Relaxed crystal structures

Sr3LaMn2O8 (Amm2), relaxed in r2SCAN+U:
{"group": "Amm2", "cell": {"a": 5.48, "b": 5.481, "c": 12.337}, "sites": [["Sr", "2a", 0, 0, 0], ["Sr", "2a", 0, 0, 0.2839], ["Sr", "2b", 0.5, 0, 0.4972], ["La", "2b", 0.5, 0, 0.7805], ["Mn", "2a", 0, 0, 0.6387], ["Mn", "2b", 0.5, 0, 0.1394], ["O", "2a", 0, 0, 0.4832], ["O", "2a", 0, 0, 0.8001], ["O", "2b", 0.5, 0, 0.2986], ["O", "2b", 0.5, 0, 0.9754], ["O", "8f", 0.2545, 0.247, 0.643]]}

LaMnO3 (P21/c), relaxed in r2SCAN+U:
{"group": "P2_1/n", "cell": {"a": 5.541, "b": 5.598, "c": 7.856, "beta": 90.56}, "sites": [["La", "4e", 0.9925, 0.0351, 0.2508], ["Mn", "2c", 0.5, 0, 0.5], ["Mn", "2b", 0.5, 0, 0], ["O", "4e", 0.0738, 0.4877, 0.2434], ["O", "4e", 0.7182, 0.2858, 0.039], ["O", "4e", 0.727, 0.2928, 0.46]]}

Mn4CrO8 (Cm), relaxed in r2SCAN+U:
{"group": "Cm", "cell": {"a": 10.069, "b": 5.673, "c": 4.967, "beta": 105.43}, "sites": [["Mn", "2a", 0, 0, 0], ["Mn", "2a", 0.4394, 0, 0.2351], ["Mn", "4b", 0.2182, 0.2436, 0.641], ["Cr", "2a", 0.7201, 0, 0.1493], ["O", "2a", 0.1172, 0, 0.7336], ["O", "2a", 0.3185, 0, 0.5321], ["O", "2a", 0.6201, 0, 0.7567], ["O", "2a", 0.8218, 0, 0.5461], ["O", "4b", 0.0955, 0.2749, 0.2712], ["O", "4b", 0.3347, 0.2617, 0.0204]]}
